Relaxed structures from a DFT study of gaseous TaH5; name: tantalum pentahydride

They can include metastable forms and fragments. An ion may have rearranged or come apart. Learned potentials proposed many of the starting structures.

The neutral form of TaH5 (5 H and 1 Ta atoms, singlet), relaxed in ωB97X-D3(BJ):
6
pbc="F F F"
Ta -0.12 -0.18 0.101
H 1.186 0.54 1.024
H -0.615 0.315 -1.506
H -0.715 1.446 0.381
H -1.021 -1.531 0.863
H 1.286 -0.59 -0.863

The cation of TaH5 (5 H and 1 Ta atoms, charge +1, doublet), relaxed in ωB97X-D3(BJ):
6
pbc="F F F"
Ta -0.471 0.087 0.085
H 1.319 -0.215 0.971
H 0.454 -0.112 -1.358
H -1.141 1.692 0.024
H -1.66 -1.184 0.089
H 1.499 -0.268 0.19

The anion of TaH5 (5 H and 1 Ta atoms, charge -1, doublet), relaxed in ωB97X-D3(BJ):
6
pbc="F F F"
Ta 0.031 -0.057 0.138
H 1.371 0.528 1.258
H -0.311 0.63 -1.487
H -1.206 1.289 0.297
H -0.91 -1.438 0.912
H 1.025 -0.952 -1.118
